Relaxed structures from a DFT study of randomly placed Al atoms on Os sites in Os2Al3 (I4/mmm); 6.0 per 100 lattice sites, or 15% of the Os sites

They can include metastable forms, forms that only their symmetry keeps from distorting, and reference structures, such as a clean host or a free molecule. Many lattices were held, and may come from another functional. Learned potentials proposed many of the starting structures, and made any amorphous part.

A periodic cell (132 Al and 68 Os atoms), relaxed in PBEsol with the lattice free:
200
Lattice="6.2423 12.4952 -0.0013 -12.4786 6.2446 0.0016 -0.0021 -0.0005 14.2601" pbc="T T T"
Al -3.216 6.107 0.041
Al -3.235 9.505 0.043
Al 0.023 6.112 0.078
Al -0.004 9.531 0.08
Al 3.24 9.531 0.058
Al -9.254 12.374 0.069
Al -1.614 1.493 1.329
Al -7.705 7.83 1.359
Os -1.558 7.812 1.373
Os 1.568 7.815 1.405
Os -4.67 4.643 1.544
Os -1.553 4.639 1.52
Os -7.808 4.693 1.503
Os -10.891 7.815 1.509
Os -4.757 7.771 1.517
Os -1.588 10.939 1.522
Os 1.56 10.944 1.533
Os -4.706 10.958 1.537
Os 4.708 11.056 1.536
Os -1.575 14.048 1.467
Os 1.631 14.047 1.509
Os -7.803 14.086 1.493
Os -4.692 14.068 1.502
Os -4.674 17.198 1.517
Os 1.585 4.679 1.555
Os -7.78 10.843 1.56
Al -3.064 6.283 2.749
Al -3.157 9.324 2.725
Al -6.278 12.538 2.722
Al -0.02 12.516 2.702
Al -3.125 15.614 2.75
Al -0.022 15.577 2.692
Al -3.099 3.115 2.822
Al 0.009 3.103 2.764
Al -6.251 6.128 2.792
Al -9.373 6.244 2.773
Al -12.416 6.261 2.835
Al 0.01 6.271 2.756
Al -9.373 9.348 2.849
Al -0.012 9.357 2.77
Al 3.13 9.39 2.751
Al -9.318 12.518 2.772
Al -3.135 12.516 2.778
Al 3.08 12.465 2.84
Al -6.225 15.645 2.78
Al -6.158 9.388 2.866
Al -4.758 7.643 4.244
Al -7.907 4.709 4.271
Al -4.587 4.707 4.272
Al -1.553 4.703 4.308
Al 1.612 4.748 4.321
Al -10.872 7.763 4.329
Al -1.511 7.817 4.332
Al 1.57 7.805 4.343
Al -7.783 10.868 4.319
Al -1.67 10.859 4.257
Al 1.595 10.873 4.263
Al 4.723 10.978 4.326
Al -4.756 11.072 4.311
Al -4.647 14.096 4.308
Al -1.586 14.056 4.284
Al 1.55 14.07 4.281
Al -7.847 14.166 4.26
Al -4.664 17.176 4.347
Al -1.57 1.529 4.401
Al -7.769 7.75 4.41
Os -3.145 3.108 5.594
Os -6.242 6.074 5.593
Os -9.355 6.233 5.642
Os -3.089 6.289 5.604
Os -9.356 9.34 5.601
Os -6.116 9.293 5.59
Al -3.334 9.303 5.638
Os 3.137 9.409 5.582
Os -0.001 9.458 5.587
Os -3.108 12.491 5.614
Os 3.051 12.496 5.596
Os -6.218 15.6 5.6
Os -3.066 15.613 5.617
Os 0.019 0.058 5.651
Os 0.022 6.217 5.696
Al -0.005 12.356 5.75
Os -9.25 12.514 5.685
Al 0.035 3.102 5.773
Al -6.281 3.265 5.776
Al -6.417 12.662 5.761
Al 1.585 7.951 7.037
Al -1.756 4.626 7.1
Al 1.73 4.615 7.074
Al -4.819 7.574 7.13
Al -1.565 7.871 7.077
Al -7.721 10.666 7.11
Al 4.692 10.973 7.141
Al -4.804 11.069 7.111
Al -7.815 14.353 7.149
Al -1.639 1.477 7.185
Al -4.581 4.748 7.207
Al -7.93 4.758 7.222
Al -10.806 7.726 7.203
Al -7.78 7.751 7.157
Al -1.638 10.864 7.159
Al 1.698 10.883 7.178
Al -1.718 14.066 7.22
Al 1.697 14.053 7.214
Al -4.623 14.163 7.177
Al -4.667 17.187 7.16
Al -0.089 6.127 8.416
Al -9.142 12.475 8.479
Os -0.017 12.498 8.501
Os 0.001 15.602 8.536
Os 0.014 0.036 8.647
Os 0.02 3.235 8.561
Al -3.339 9.396 8.591
Os 0.022 9.392 8.593
Os -3.166 12.431 8.634
Os -6.373 12.511 8.569
Os -3.109 3.112 8.669
Os -6.243 6.195 8.68
Os -9.348 6.26 8.719
Os -3.047 6.272 8.685
Os -6.117 9.332 8.656
Os -9.337 9.385 8.684
Os 3.121 9.375 8.697
Os 3.121 12.484 8.684
Os -6.225 15.645 8.66
Os -3.129 15.629 8.691
Al 1.539 7.775 9.819
Al -1.567 7.904 9.838
Al -1.522 1.577 9.904
Al -4.705 4.627 9.947
Al -7.762 7.797 9.929
Al -1.526 10.952 9.912
Al 1.521 10.97 9.934
Al 4.734 10.983 9.939
Al -4.706 14.048 9.937
Al -1.556 14.039 9.899
Al 1.527 14.038 9.921
Al -1.592 4.612 9.988
Al -7.794 4.652 9.966
Al 1.593 4.668 9.975
Al -4.71 7.692 10.003
Al -10.933 7.829 9.955
Al -7.701 10.813 9.981
Al -4.804 11.065 9.992
Al -7.759 14.152 9.972
Al -4.681 17.204 9.972
Al -3.131 6.18 11.415
Al -0.016 9.35 11.41
Al 3.169 9.465 11.393
Al -3.106 12.503 11.45
Al -3.119 15.596 11.449
Al 0.012 0.043 11.49
Al -3.112 3.064 11.474
Al 0.001 3.111 11.528
Al -6.267 6.22 11.501
Al -9.342 6.264 11.479
Al 0.02 6.322 11.518
Al -9.337 9.331 11.493
Al -6.19 9.312 11.517
Al -3.182 9.447 11.453
Al -9.304 12.455 11.49
Al -0.018 12.494 11.501
Al 3.128 12.506 11.455
Al -6.309 12.555 11.527
Al -6.231 15.633 11.485
Al -0.021 15.578 11.486
Os -4.671 4.651 12.699
Os -1.545 4.733 12.729
Os 1.568 4.751 12.726
Os -4.581 7.779 12.743
Os -7.785 10.909 12.749
Os -1.563 10.875 12.733
Os 1.537 10.852 12.709
Os -4.689 10.971 12.714
Os 4.688 10.963 12.74
Os 1.559 14.033 12.744
Os -4.698 14.053 12.737
Os -4.671 17.169 12.712
Os -7.797 4.664 12.751
Os -10.904 7.826 12.785
Os -1.572 14.035 12.751
Os -7.909 14.082 12.752
Os -1.56 1.565 12.876
Os -7.766 7.807 12.878
Al -1.717 7.834 12.953
Al 1.724 7.876 12.965
Al -3.194 3.194 14.21
Al 0.082 3.201 14.234
Al -9.413 6.149 14.211
Al -6.153 6.117 14.212
Al -9.42 9.459 14.232
Al -6.136 9.47 14.223
Al 3.006 12.394 14.191
Al -3.144 12.491 14.245
Al -0.009 12.478 14.241
Al -3.151 15.622 14.234
Al 0.007 15.605 14.232
Al -6.132 18.655 14.211
Al -6.241 12.503 14.257
Al -6.224 15.645 14.253

A periodic cell (132 Al and 68 Os atoms), relaxed in PBEsol with the lattice free:
200
Lattice="-12.5146 -0.0063 0.0156 -0.0177 0.0078 14.2482 0.0078 15.5834 0.0085" pbc="T T T"
Al -6.36 6.162 0.019
Al -3.107 6.205 0.045
Al -12.416 6.313 0.048
Al -6.324 9.444 0.043
Al -3.021 9.422 0.046
Al -1.416 1.582 1.307
Al -4.892 1.655 1.305
Al -4.564 13.882 1.337
Os -1.534 4.585 1.414
Os -4.681 7.805 1.408
Al -10.767 13.955 1.374
Os -7.722 1.558 1.536
Os -4.704 4.613 1.525
Os -10.915 4.696 1.531
Os -7.848 4.673 1.535
Os -10.936 7.803 1.521
Os -7.809 7.83 1.495
Os -1.559 7.782 1.501
Os -1.533 10.938 1.542
Os -10.981 10.991 1.544
Os -4.675 11.033 1.532
Os -7.94 13.982 1.539
Os -10.968 1.494 1.553
Os -7.81 10.908 1.551
Os -1.7 14.136 1.563
Al -6.283 6.283 2.721
Al -9.424 9.383 2.731
Al -9.306 0.039 2.833
Al -3.163 0.159 2.843
Al -9.404 3.089 2.798
Al -3.109 3.093 2.754
Al -12.424 3.159 2.764
Al -3.104 6.219 2.755
Al -0.014 6.224 2.776
Al -9.335 6.3 2.765
Al -12.504 9.327 2.798
Al -6.193 9.351 2.789
Al -3.117 9.373 2.782
Al -6.296 12.473 2.839
Al -0.057 12.569 2.79
Al -6.308 15.435 2.758
Al -12.439 15.471 2.84
Al -6.317 3.219 2.88
Al -9.365 12.324 2.873
Al -3.039 12.416 2.892
Al -10.895 1.445 4.316
Al -1.568 4.628 4.333
Al -7.898 4.664 4.34
Al -10.855 4.774 4.306
Al -4.738 4.785 4.291
Al -10.963 7.75 4.323
Al -4.625 7.798 4.318
Al -1.558 7.792 4.315
Al -7.898 7.947 4.325
Al -4.676 10.947 4.342
Al -11.102 10.998 4.291
Al -7.951 13.899 4.326
Al -4.899 1.351 4.443
Al -7.803 1.595 4.354
Al -1.516 1.612 4.395
Al -7.75 10.862 4.367
Al -1.524 10.9 4.357
Al -4.658 14.081 4.442
Al -1.593 14.098 4.362
Al -10.915 14.004 4.463
Os -12.498 0.044 5.648
Os -3.114 0.097 5.639
Os -9.471 3.098 5.616
Os -6.194 3.148 5.58
Os -12.508 6.168 5.61
Os -3.119 6.199 5.595
Os -12.46 9.346 5.612
Os -6.178 9.323 5.592
Os -3.099 9.365 5.606
Os -9.409 12.328 5.644
Os -3.117 12.496 5.614
Os -0.035 12.519 5.641
Os -6.261 12.556 5.627
Os -9.318 6.269 5.697
Al -6.372 6.326 5.749
Os -9.281 15.561 5.653
Al -12.341 3.1 5.815
Al -3.293 3.058 5.785
Al -9.575 9.484 5.778
Al -6.482 15.376 5.903
Al -7.849 4.494 7.14
Al -1.569 7.814 7.121
Al -4.59 7.867 7.145
Al -7.76 8.025 7.129
Al -4.665 10.935 7.145
Al -10.86 1.41 7.225
Al -1.554 1.428 7.245
Al -4.779 1.466 7.229
Al -7.908 1.626 7.217
Al -10.9 4.747 7.197
Al -4.737 4.74 7.201
Al -1.575 4.79 7.188
Al -11.128 7.773 7.151
Al -1.574 10.928 7.154
Al -11.122 11.021 7.231
Al -7.717 10.965 7.184
Al -10.969 14.008 7.2
Al -4.594 13.959 7.221
Al -1.571 14.026 7.185
Al -7.976 13.838 7.267
Os -3.149 3.114 8.541
Al -9.268 6.351 8.512
Os -12.512 3.111 8.553
Os -6.267 3.115 8.636
Os -3.151 6.235 8.622
Os -6.361 6.253 8.564
Os -9.422 9.326 8.565
Os -0.022 9.346 8.642
Os -6.24 9.373 8.636
Os -6.296 15.537 8.6
Os -9.429 3.125 8.674
Os -12.511 6.229 8.673
Os -3.115 9.362 8.652
Os -9.432 12.407 8.698
Os -6.245 12.459 8.683
Os -3.119 12.468 8.694
Os -0.033 12.493 8.701
Os -9.372 15.536 8.702
Os -12.515 15.565 8.714
Os -3.139 15.582 8.698
Al -4.706 7.791 9.837
Al -10.953 1.52 9.941
Al -7.828 1.542 9.95
Al -4.727 1.542 9.903
Al -1.577 1.591 9.919
Al -7.83 4.629 9.941
Al -1.578 4.644 9.852
Al -10.975 4.678 9.936
Al -4.714 4.689 9.905
Al -10.973 7.841 9.921
Al -1.591 7.786 9.919
Al -7.777 7.898 9.95
Al -7.836 10.9 9.934
Al -4.672 10.905 9.929
Al -1.556 10.91 9.949
Al -4.706 14.02 9.941
Al -10.998 10.883 9.961
Al -10.951 14.002 9.961
Al -7.83 13.97 9.983
Al -1.58 14.031 9.986
Al -12.474 3.074 11.442
Al -9.424 3.116 11.436
Al -6.251 3.112 11.436
Al -6.31 6.236 11.41
Al -3.159 6.231 11.407
Al -12.477 6.297 11.404
Al -3.106 9.346 11.427
Al -6.245 9.385 11.424
Al -3.158 0.015 11.469
Al -3.185 3.12 11.456
Al -9.389 6.294 11.491
Al -9.412 9.34 11.477
Al -0.021 9.326 11.455
Al -9.422 12.42 11.459
Al -6.238 12.444 11.465
Al -12.513 12.464 11.488
Al -3.147 12.457 11.47
Al -12.516 15.575 11.488
Al -9.387 15.557 11.472
Al -6.259 15.557 11.497
Os -10.952 1.546 12.749
Os -7.826 1.581 12.704
Os -10.993 4.711 12.699
Os -7.87 4.705 12.683
Os -4.736 4.732 12.707
Os -1.601 7.722 12.722
Os -7.773 7.809 12.713
Os -4.683 10.838 12.749
Os -10.97 10.878 12.75
Os -7.823 10.864 12.695
Os -1.562 10.871 12.712
Os -7.849 13.978 12.733
Os -1.573 14.026 12.748
Os -1.567 1.647 12.81
Al -1.465 4.715 12.828
Os -10.954 7.799 12.753
Os -4.716 1.565 12.857
Al -4.723 7.799 12.885
Os -10.933 13.99 12.853
Os -4.71 14 12.859
Al -3.065 15.565 14.126
Al -9.314 0.112 14.19
Al -12.292 3.149 14.229
Al -9.38 3.128 14.236
Al -3.219 3.249 14.152
Al -6.426 3.265 14.161
Al -9.383 6.249 14.24
Al -9.396 9.366 14.244
Al -0.013 9.363 14.243
Al -9.306 12.309 14.18
Al -3.009 12.345 14.181
Al -6.379 12.373 14.198
Al -0.084 12.413 14.205
Al -12.481 15.517 14.187
Al -6.448 15.511 14.164

A periodic cell (132 Al and 68 Os atoms), relaxed in PBEsol with the lattice free:
200
Lattice="6.242 12.4997 -0.0364 -12.4691 6.2424 -0.0059 -0.0097 3.0884 14.2476" pbc="T T T"
Al -9.374 9.383 0.008
Al 0.007 9.394 -0.024
Al 3.051 9.466 0.006
Al -6.136 12.451 0.025
Al -3.094 12.496 -0.03
Al 0.033 12.483 -0.031
Al -6.31 15.519 0.039
Al 2.952 6.137 0.064
Al -6.208 6.35 0.051
Al -9.384 6.392 0.078
Al -3.086 15.409 0.079
Al 0.078 15.398 0.068
Al -1.607 4.846 1.341
Al -1.56 1.324 1.399
Os -4.583 4.601 1.431
Os -7.763 4.669 1.374
Al -4.724 8.106 1.362
Os -7.834 14.03 1.408
Os -4.627 17.146 1.368
Os 1.446 4.675 1.535
Os -10.961 7.799 1.534
Os -7.747 7.837 1.518
Os -1.592 7.77 1.531
Os 1.547 7.827 1.505
Os -4.687 10.834 1.52
Os -7.855 10.949 1.512
Os -1.542 10.948 1.494
Os 1.541 10.919 1.493
Os 4.697 11.002 1.482
Os -4.684 14.015 1.496
Os -1.516 14.018 1.51
Os 1.66 14.006 1.515
Al -6.177 6.22 2.699
Al -6.234 15.605 2.741
Al -3.09 15.581 2.737
Al 0.038 15.611 2.743
Al -3.035 3.059 2.815
Al -0.059 3.095 2.775
Al -9.307 6.221 2.768
Al 0.036 6.331 2.838
Al -3.282 6.361 2.791
Al -9.393 9.38 2.785
Al -3.031 9.44 2.836
Al -0.028 9.378 2.785
Al 3.123 9.378 2.753
Al 3.036 12.366 2.842
Al -9.399 12.511 2.772
Al -6.258 12.483 2.781
Al -3.113 12.478 2.779
Al 0.034 12.481 2.795
Al -6.121 18.625 2.799
Al -6.345 9.47 2.854
Al -1.557 17.126 4.247
Al -4.578 4.589 4.275
Al 1.522 4.703 4.328
Al -10.88 7.754 4.292
Al -7.776 7.81 4.313
Al -1.6 7.81 4.314
Al 1.547 7.863 4.326
Al -4.675 10.941 4.312
Al 1.518 10.88 4.344
Al 4.678 10.888 4.291
Al -7.865 10.97 4.348
Al -1.542 10.976 4.331
Al -4.672 14.048 4.272
Al -7.809 14.062 4.311
Al -1.508 14.061 4.287
Al 1.582 14.056 4.312
Al -4.616 17.121 4.293
Al -1.571 4.707 4.377
Al -4.723 7.857 4.386
Al 4.672 13.965 4.355
Os -6.21 15.616 5.544
Os -3.082 15.605 5.549
Os -6.216 18.704 5.521
Os -3.021 3.087 5.619
Os -9.292 6.218 5.564
Os -3.179 6.225 5.588
Os -0.041 6.265 5.578
Os -3.133 9.385 5.593
Os -0.056 9.384 5.596
Os 3.11 9.355 5.602
Os 3.115 12.443 5.569
Os -6.244 12.509 5.574
Os -3.097 12.528 5.557
Os 0.017 12.512 5.587
Os 0.044 15.692 5.561
Al -6.158 6.071 5.75
Os -9.426 9.366 5.698
Os -6.257 9.382 5.674
Os -9.398 12.519 5.681
Al -0.015 3.041 5.793
Al -7.792 7.701 7.026
Al -7.769 11.025 6.99
Al -4.555 11.091 7.028
Al -7.676 14.149 7.028
Al -1.616 4.757 7.144
Al 1.433 4.848 7.059
Al -10.943 7.516 7.071
Al -4.535 7.775 7.093
Al -1.589 7.825 7.112
Al 1.41 7.907 7.063
Al 1.537 10.914 7.105
Al -1.575 10.955 7.102
Al 4.609 13.907 7.13
Al -1.544 14.049 7.085
Al 1.577 14.019 7.089
Al -4.659 14.053 7.079
Al -7.8 17.127 7.058
Al -4.639 17.12 7.071
Al -1.638 17.069 7.117
Al -4.547 4.541 7.172
Al -9.538 9.253 8.422
Al -6.092 9.476 8.382
Os 0.131 3.094 8.546
Os -6.2 6.223 8.53
Al -9.312 12.671 8.505
Os -3.113 6.223 8.65
Os -0.022 6.242 8.643
Os 3.082 9.223 8.63
Os -3.223 9.394 8.65
Os -0.065 9.369 8.629
Os 3.117 12.436 8.61
Os -3.126 12.518 8.626
Os -0.001 12.48 8.61
Os -6.207 15.588 8.587
Os -3.118 15.597 8.614
Os 0.034 15.591 8.577
Os 3.185 15.555 8.599
Os -6.245 18.663 8.568
Os -3.067 18.785 8.613
Os -6.327 12.394 8.651
Al -7.676 7.828 9.819
Al -7.84 17.078 9.779
Al -1.513 17.132 9.841
Al -4.643 4.611 9.895
Al -1.519 4.607 9.859
Al -4.668 7.754 9.851
Al -1.613 7.829 9.9
Al 1.399 7.822 9.942
Al 1.54 10.911 9.88
Al -1.572 10.961 9.89
Al -4.688 14.038 9.903
Al 1.564 14.03 9.873
Al 4.734 14.02 9.873
Al -1.531 14.061 9.879
Al -4.652 17.16 9.864
Al -4.777 20.151 9.86
Al -7.865 10.845 9.96
Al -10.945 10.985 9.961
Al -4.635 11.034 9.954
Al -7.694 14.133 9.955
Al 2.999 9.273 11.35
Al -3.052 18.687 11.316
Al -3.039 6.13 11.412
Al -6.173 6.189 11.403
Al -3.12 9.439 11.433
Al -6.297 12.486 11.446
Al -3.089 12.542 11.446
Al 0.001 12.473 11.416
Al 3.129 12.497 11.376
Al -6.172 15.647 11.442
Al -3.1 15.608 11.415
Al 0.022 15.598 11.399
Al 3.163 15.56 11.4
Al -6.405 18.515 11.399
Al 0.015 3.105 11.464
Al -0.078 6.234 11.469
Al -9.416 9.262 11.524
Al -6.189 9.326 11.538
Al -0.059 9.389 11.457
Al -9.349 12.503 11.525
Os 1.497 7.793 12.714
Os -10.911 10.895 12.706
Os -7.823 10.854 12.723
Os -1.568 10.945 12.726
Os 1.634 10.92 12.687
Os 1.564 14.014 12.662
Os 4.756 14.011 12.681
Os -4.692 14.054 12.709
Os -1.53 14.078 12.695
Os -7.832 14.159 12.703
Os -4.633 17.239 12.673
Os -1.509 17.239 12.676
Os 1.59 17.16 12.659
Os -1.536 4.626 12.83
Os -1.674 7.798 12.81
Os -4.709 10.966 12.776
Al -4.762 20.037 12.814
Al -7.778 7.692 12.946
Al -4.544 7.732 12.924
Al -7.986 16.999 12.875
Al -3.127 6.03 14.233
Al 0.098 6.205 14.173
Al -12.387 9.283 14.208
Al 0.07 9.481 14.183
Al -3.143 9.559 14.221
Al -6.395 12.604 14.168
Al -3.009 12.603 14.179
Al 3.005 15.456 14.153

A periodic cell (120 Al and 80 Os atoms), relaxed in PBEsol with the lattice free:
200
Lattice="6.204 12.4072 -0.0006 -12.408 6.2036 0.0002 -0.0005 -0.0004 14.1763" pbc="T T T"
Al 0 0 0
Al -6.204 3.101 0
Al -3.102 3.101 0
Al 0 3.102 0
Al -9.306 6.204 0
Al -6.204 6.203 0
Al -3.102 6.203 0
Al 0 6.203 0
Al 3.102 6.203 -0.001
Al -9.306 9.305 0
Al -6.204 9.305 0
Al -3.102 9.305 0
Al 0 9.305 0
Al 3.102 9.305 0
Al -6.204 12.407 0
Al -3.102 12.407 0
Al 0 12.407 0
Al 3.102 12.407 0
Al -6.204 15.509 0
Al -3.102 15.509 0
Os -1.551 1.551 1.51
Os -7.755 4.652 1.51
Os -4.654 4.652 1.51
Os -1.551 4.652 1.51
Os 1.551 4.653 1.509
Os -10.857 7.754 1.51
Os -7.755 7.754 1.509
Os -4.653 7.754 1.51
Os -1.551 7.754 1.51
Os 1.551 7.754 1.509
Os -7.755 10.856 1.509
Os -4.653 10.856 1.509
Os -1.551 10.856 1.509
Os 1.551 10.856 1.509
Os 4.653 10.856 1.509
Os -7.755 13.958 1.509
Os -4.653 13.958 1.509
Os -1.551 13.958 1.509
Os 1.551 13.958 1.509
Os -4.653 17.06 1.509
Al 0 0 2.772
Al -6.204 3.102 2.773
Al -3.102 3.102 2.773
Al 0 3.102 2.772
Al -9.306 6.204 2.772
Al -6.205 6.204 2.772
Al -3.103 6.203 2.772
Al 0 6.204 2.772
Al 3.102 6.204 2.772
Al -9.306 9.306 2.772
Al -6.204 9.306 2.772
Al -3.102 9.305 2.772
Al 0 9.305 2.772
Al 3.102 9.305 2.772
Al -6.204 12.407 2.772
Al -3.102 12.407 2.772
Al 0 12.407 2.772
Al 3.102 12.407 2.772
Al -6.204 15.509 2.772
Al -3.102 15.509 2.772
Al -1.551 1.551 4.314
Al -7.755 4.653 4.315
Al -4.654 4.653 4.315
Al -1.551 4.653 4.314
Al 1.551 4.653 4.314
Al -10.857 7.755 4.314
Al -7.755 7.755 4.314
Al -4.654 7.755 4.314
Al -1.551 7.754 4.314
Al 1.551 7.755 4.314
Al -7.755 10.857 4.314
Al -4.653 10.856 4.314
Al -1.551 10.856 4.314
Al 1.551 10.856 4.314
Al 4.653 10.856 4.314
Al -7.755 13.958 4.314
Al -4.653 13.958 4.314
Al -1.551 13.958 4.314
Al 1.551 13.958 4.314
Al -4.653 17.06 4.314
Os 0 0 5.579
Os -6.204 3.101 5.579
Os -3.102 3.102 5.579
Os 0 3.102 5.579
Os -9.306 6.204 5.579
Os -6.204 6.204 5.579
Os -3.103 6.204 5.579
Os 0 6.204 5.579
Os 3.102 6.204 5.579
Os -9.306 9.306 5.579
Os -6.204 9.305 5.579
Os -3.102 9.305 5.579
Os 0 9.305 5.579
Os 3.102 9.305 5.579
Os -6.204 12.407 5.579
Os -3.102 12.407 5.579
Os 0 12.407 5.579
Os 3.102 12.407 5.579
Os -6.204 15.509 5.579
Os -3.102 15.509 5.579
Al -1.551 1.55 7.088
Al -7.755 4.652 7.089
Al -4.653 4.652 7.088
Al -1.551 4.652 7.088
Al 1.551 4.653 7.088
Al -10.857 7.754 7.088
Al -7.755 7.754 7.088
Al -4.653 7.754 7.088
Al -1.551 7.754 7.088
Al 1.551 7.754 7.088
Al -7.755 10.856 7.088
Al -4.653 10.856 7.088
Al -1.551 10.856 7.088
Al 1.551 10.856 7.088
Al 4.653 10.856 7.088
Al -7.755 13.958 7.088
Al -4.653 13.957 7.088
Al -1.551 13.957 7.088
Al 1.551 13.957 7.088
Al -4.653 17.059 7.088
Os 0 0 8.598
Os -6.205 3.101 8.598
Os -3.103 3.101 8.598
Os -0.001 3.102 8.598
Os -9.307 6.203 8.598
Os -6.205 6.203 8.598
Os -3.103 6.203 8.598
Os -0.001 6.203 8.598
Os 3.102 6.203 8.598
Os -9.307 9.305 8.598
Os -6.205 9.305 8.598
Os -3.103 9.305 8.598
Os -0.001 9.305 8.598
Os 3.102 9.305 8.598
Os -6.204 12.407 8.598
Os -3.103 12.407 8.598
Os -0.001 12.406 8.598
Os 3.102 12.407 8.597
Os -6.204 15.509 8.598
Os -3.102 15.508 8.598
Al -1.551 1.551 9.861
Al -7.756 4.652 9.862
Al -4.654 4.652 9.861
Al -1.552 4.653 9.861
Al 1.551 4.653 9.861
Al -10.857 7.755 9.861
Al -7.756 7.755 9.861
Al -4.654 7.754 9.861
Al -1.552 7.754 9.861
Al 1.551 7.754 9.861
Al -7.755 10.856 9.861
Al -4.654 10.856 9.861
Al -1.551 10.856 9.861
Al 1.551 10.856 9.861
Al 4.653 10.856 9.861
Al -7.755 13.958 9.861
Al -4.653 13.958 9.861
Al -1.551 13.958 9.861
Al 1.551 13.958 9.861
Al -4.653 17.06 9.861
Al 0 0 11.403
Al -6.204 3.101 11.403
Al -3.103 3.101 11.403
Al -0.001 3.102 11.403
Al -9.307 6.204 11.403
Al -6.205 6.203 11.403
Al -3.103 6.203 11.403
Al -0.001 6.203 11.403
Al 3.102 6.203 11.403
Al -9.307 9.306 11.403
Al -6.205 9.305 11.403
Al -3.103 9.305 11.403
Al 0 9.305 11.403
Al 3.102 9.305 11.403
Al -6.204 12.407 11.403
Al -3.103 12.407 11.403
Al 0 12.407 11.403
Al 3.102 12.407 11.403
Al -6.204 15.509 11.403
Al -3.102 15.509 11.403
Os -1.551 1.551 12.667
Os -7.755 4.652 12.668
Os -4.653 4.652 12.668
Os -1.551 4.652 12.667
Os 1.551 4.652 12.667
Os -10.857 7.754 12.667
Os -7.755 7.754 12.667
Os -4.653 7.754 12.667
Os -1.551 7.754 12.667
Os 1.551 7.754 12.667
Os -7.755 10.856 12.667
Os -4.653 10.856 12.667
Os -1.551 10.856 12.667
Os 1.551 10.856 12.667
Os 4.653 10.856 12.667
Os -7.755 13.958 12.667
Os -4.653 13.958 12.667
Os -1.551 13.958 12.667
Os 1.551 13.958 12.667
Os -4.653 17.06 12.667
